Relaxed structures from a DFT study of BN(C(CH3)(NCH3))(CH3) adsorbed on Ni(111)

They can include metastable forms and reference structures, such as a clean host or a free molecule. Learned potentials proposed many of the starting structures, and made any amorphous part.

A slab (BC4H9N2Ni64, net moment 38 μB), relaxed in rev-vdW-DF2 with the first 32 atoms held:
80
Lattice="9.8909 0 0 -4.9455 8.5658 0 0 0 25" pbc="T T F"
Ni 0 0 6
Ni 2.473 0 6
Ni 4.946 0 6
Ni 7.418 0 6
Ni -1.236 2.141 6
Ni 1.236 2.141 6
Ni 3.709 2.141 6
Ni 6.182 2.141 6
Ni -2.473 4.283 6
Ni 0 4.283 6
Ni 2.473 4.283 6
Ni 4.946 4.283 6
Ni -3.709 6.424 6
Ni -1.236 6.424 6
Ni 1.236 6.424 6
Ni 3.709 6.424 6
Ni 0 1.428 8.019
Ni 2.473 1.428 8.019
Ni 4.946 1.428 8.019
Ni 7.418 1.428 8.019
Ni -1.236 3.569 8.019
Ni 1.236 3.569 8.019
Ni 3.709 3.569 8.019
Ni 6.182 3.569 8.019
Ni -2.473 5.71 8.019
Ni 0 5.71 8.019
Ni 2.473 5.71 8.019
Ni 4.946 5.71 8.019
Ni -3.709 7.852 8.019
Ni -1.236 7.852 8.019
Ni 1.236 7.852 8.019
Ni 3.709 7.852 8.019
Ni 1.252 0.714 10.006
Ni 3.72 0.708 10.029
Ni 0.002 2.846 10.032
Ni 4.955 2.848 10.028
Ni 2.479 2.851 10.025
Ni 7.423 2.857 10.031
Ni -1.234 4.995 10.033
Ni 1.246 4.999 10.032
Ni 3.717 4.981 10.005
Ni 6.182 5.003 10.042
Ni -2.479 7.134 10.042
Ni 0 7.133 10.03
Ni 4.947 7.137 10.008
Ni 6.206 0.7 10.072
Ni 8.633 0.704 10.065
Ni 2.469 7.162 10.062
Ni 2.491 0.009 12.029
Ni 0.036 0.058 11.994
Ni 3.717 2.136 12.024
Ni 6.193 2.146 12.014
Ni -1.234 2.163 12.031
Ni 1.249 2.15 12.024
Ni -2.478 4.298 12.037
Ni -0.003 4.284 12.033
Ni 2.47 4.266 12.024
Ni 4.946 4.262 12.029
Ni -1.253 6.421 12.037
Ni 1.218 6.41 12.03
Ni 3.675 6.362 11.987
Ni 0.001 8.552 12.014
Ni 6.156 6.439 12.117
Ni 2.531 8.53 12.379
B 4.754 7.243 13.309
H 5.712 1.168 14.157
N 2.487 8.538 14.339
N 4.479 7.374 14.723
C 6.271 0.637 14.942
H -3.58 6.441 15.023
C 3.346 7.997 15.179
H 0.634 8.473 15.399
C 5.477 6.806 15.637
H 6.569 1.381 15.701
H 5.07 5.953 16.202
H -4.025 7.566 16.332
C 3.108 8.047 16.664
H 2.078 7.744 16.896
H 8.18 0.509 17.04
H 3.789 7.397 17.217

A slab (BC4H9N2Ni64, net moment 38 μB), relaxed in rev-vdW-DF2 with the first 32 atoms held:
80
Lattice="9.8909 0 0 -4.9455 8.5658 0 0 0 25" pbc="T T F"
Ni 0 0 6
Ni 2.473 0 6
Ni 4.946 0 6
Ni 7.418 0 6
Ni -1.236 2.141 6
Ni 1.236 2.141 6
Ni 3.709 2.141 6
Ni 6.182 2.141 6
Ni -2.473 4.283 6
Ni 0 4.283 6
Ni 2.473 4.283 6
Ni 4.946 4.283 6
Ni -3.709 6.424 6
Ni -1.236 6.424 6
Ni 1.236 6.424 6
Ni 3.709 6.424 6
Ni 0 1.428 8.019
Ni 2.473 1.428 8.019
Ni 4.946 1.428 8.019
Ni 7.418 1.428 8.019
Ni -1.236 3.569 8.019
Ni 1.236 3.569 8.019
Ni 3.709 3.569 8.019
Ni 6.182 3.569 8.019
Ni -2.473 5.71 8.019
Ni 0 5.71 8.019
Ni 2.473 5.71 8.019
Ni 4.946 5.71 8.019
Ni -3.709 7.852 8.019
Ni -1.236 7.852 8.019
Ni 1.236 7.852 8.019
Ni 3.709 7.852 8.019
Ni 1.246 0.706 10.023
Ni 3.712 0.704 10.02
Ni 6.184 0.712 10.03
Ni 8.664 0.712 10.031
Ni -0.006 2.864 10.006
Ni 2.478 2.866 10.046
Ni 4.963 2.864 10.003
Ni 7.424 2.86 10.029
Ni -1.227 5.002 10.035
Ni 6.183 5.003 10.035
Ni -2.467 7.144 10.041
Ni 0.008 7.129 10.029
Ni 2.478 7.13 10.025
Ni 4.949 7.13 10.03
Ni 1.262 4.972 10.079
Ni 3.693 4.972 10.078
Ni 1.176 2.126 11.999
Ni 3.788 2.124 11.987
Ni 6.203 2.138 12.024
Ni 8.646 2.139 12.025
Ni -2.467 4.29 12.034
Ni -0.017 4.276 12.029
Ni 4.974 4.275 12.027
Ni -3.696 6.439 12.036
Ni -1.237 6.439 12.036
Ni 1.24 6.415 12.013
Ni 3.718 6.414 12.012
Ni 0.025 8.547 12.034
Ni 4.934 8.547 12.036
Ni 2.479 8.56 12.023
Ni 2.478 0.038 12.127
Ni 2.481 4.213 12.386
B 2.489 1.667 13.322
H 2.223 6.349 14.17
N 2.498 4.272 14.346
N 2.538 1.968 14.736
C 2.489 5.613 14.943
H -2.506 8.481 15.043
C 2.57 3.261 15.188
H 3.487 5.891 15.327
C 2.569 0.821 15.651
H 1.749 5.7 15.756
H 3.535 0.746 16.174
H 1.748 0.868 16.383
C 2.69 3.494 16.67
H 3.432 4.276 16.875
H 1.73 3.838 17.088
H 2.988 2.59 17.207

A slab (BC4H9N2Ni64, net moment 38.2 μB), relaxed in rev-vdW-DF2 with the first 32 atoms held:
80
Lattice="9.8909 0 0 -4.9455 8.5658 0 0 0 25" pbc="T T F"
Ni 0 0 6
Ni 2.473 0 6
Ni 4.946 0 6
Ni 7.418 0 6
Ni -1.236 2.141 6
Ni 1.236 2.141 6
Ni 3.709 2.141 6
Ni 6.182 2.141 6
Ni -2.473 4.283 6
Ni 0 4.283 6
Ni 2.473 4.283 6
Ni 4.946 4.283 6
Ni -3.709 6.424 6
Ni -1.236 6.424 6
Ni 1.236 6.424 6
Ni 3.709 6.424 6
Ni 0 1.428 8.019
Ni 2.473 1.428 8.019
Ni 4.946 1.428 8.019
Ni 7.418 1.428 8.019
Ni -1.236 3.569 8.019
Ni 1.236 3.569 8.019
Ni 3.709 3.569 8.019
Ni 6.182 3.569 8.019
Ni -2.473 5.71 8.019
Ni 0 5.71 8.019
Ni 2.473 5.71 8.019
Ni 4.946 5.71 8.019
Ni -3.709 7.852 8.019
Ni -1.236 7.852 8.019
Ni 1.236 7.852 8.019
Ni 3.709 7.852 8.019
Ni 1.241 0.716 10.019
Ni 3.713 0.714 10.017
Ni 8.65 0.701 10.04
Ni 0.007 2.849 10.018
Ni 7.406 2.841 10.049
Ni 2.477 2.856 10.005
Ni -1.233 4.988 10.02
Ni 1.247 4.999 10.02
Ni 3.717 4.99 10.031
Ni 6.186 4.993 10.029
Ni -2.466 7.141 10.032
Ni 0.007 7.137 10.025
Ni 4.952 7.133 10.025
Ni 6.195 0.715 10.065
Ni 4.98 2.835 10.074
Ni 2.481 7.164 10.076
Ni 1.242 2.146 12.021
Ni -1.185 2.164 11.971
Ni 3.683 2.201 12.024
Ni -2.467 4.294 12.018
Ni 0.01 4.284 12.02
Ni 2.474 4.286 12.027
Ni 4.954 4.296 12.032
Ni -1.247 6.383 12.015
Ni 1.256 6.379 12.02
Ni 3.727 6.412 12.037
Ni 6.185 6.412 12.037
Ni -4.924 8.547 12.006
Ni 0.022 8.48 12.014
Ni -2.518 8.54 12.076
Ni 2.503 8.539 12.201
Ni 6.181 2.156 12.28
B 3.673 0.749 13.277
N 7.113 1.074 13.805
N 4.828 0.431 14.075
C 5.839 1.483 14.139
H 9.163 1.187 14.284
C 8.203 1.545 14.681
H 8.247 2.643 14.767
H -0.78 7.175 14.866
H 0.98 7.459 15.019
H 6.217 3.404 15.072
C -0.012 7.929 15.082
C 5.585 2.517 15.208
H 4.536 2.834 15.154
H 8.057 1.112 15.688
H -0.171 8.336 16.095
H 5.777 2.1 16.215

A slab (BC4H9N2Ni64, net moment 38.2 μB), relaxed in rev-vdW-DF2 with the first 32 atoms held:
80
Lattice="9.8909 0 0 -4.9455 8.5658 0 0 0 25" pbc="T T F"
Ni 0 0 6
Ni 2.473 0 6
Ni 4.946 0 6
Ni 7.418 0 6
Ni -1.236 2.141 6
Ni 1.236 2.141 6
Ni 3.709 2.141 6
Ni 6.182 2.141 6
Ni -2.473 4.283 6
Ni 0 4.283 6
Ni 2.473 4.283 6
Ni 4.946 4.283 6
Ni -3.709 6.424 6
Ni -1.236 6.424 6
Ni 1.236 6.424 6
Ni 3.709 6.424 6
Ni 0 1.428 8.019
Ni 2.473 1.428 8.019
Ni 4.946 1.428 8.019
Ni 7.418 1.428 8.019
Ni -1.236 3.569 8.019
Ni 1.236 3.569 8.019
Ni 3.709 3.569 8.019
Ni 6.182 3.569 8.019
Ni -2.473 5.71 8.019
Ni 0 5.71 8.019
Ni 2.473 5.71 8.019
Ni 4.946 5.71 8.019
Ni -3.709 7.852 8.019
Ni -1.236 7.852 8.019
Ni 1.236 7.852 8.019
Ni 3.709 7.852 8.019
Ni 1.249 0.707 10.03
Ni 6.178 0.703 10.042
Ni 8.662 0.713 10.03
Ni 4.941 2.845 10.044
Ni 7.428 2.849 10.02
Ni 0.003 2.854 10.008
Ni -1.227 4.999 10.021
Ni 1.246 4.992 10.032
Ni 3.717 4.995 10.03
Ni 6.189 4.992 10.028
Ni -2.467 7.14 10.034
Ni 2.481 7.137 10.028
Ni 4.955 7.142 10.033
Ni 3.708 0.711 10.052
Ni 2.502 2.841 10.051
Ni 0.006 7.159 10.057
Ni -1.224 2.144 12.038
Ni 1.221 2.194 11.996
Ni 6.241 2.163 11.988
Ni -2.459 4.279 12.023
Ni 0.009 4.286 12.026
Ni 2.487 4.289 12.028
Ni 4.953 4.287 12.026
Ni -1.221 6.38 12.008
Ni 1.249 6.426 12.029
Ni 3.711 6.419 12.032
Ni 6.174 6.386 12.025
Ni 2.483 8.553 12.022
Ni 4.941 0.018 12.149
Ni -2.476 8.479 12.132
Ni 4.92 8.551 12.08
Ni 3.735 2.145 12.163
B 1.13 0.799 13.384
N 4.19 1.001 13.672
C 3.053 0.195 14.048
H 5.963 1.958 14.314
H -0.741 6.977 14.541
N 1.872 0.928 14.553
C 5.146 1.356 14.743
H -2.487 6.88 14.918
C -1.611 7.542 14.912
H 5.586 0.456 15.202
H 2.513 2.797 15.314
H 4.649 1.957 15.523
C 1.908 1.92 15.608
H 0.881 2.264 15.794
H -1.41 7.848 15.957
H 2.315 1.492 16.537
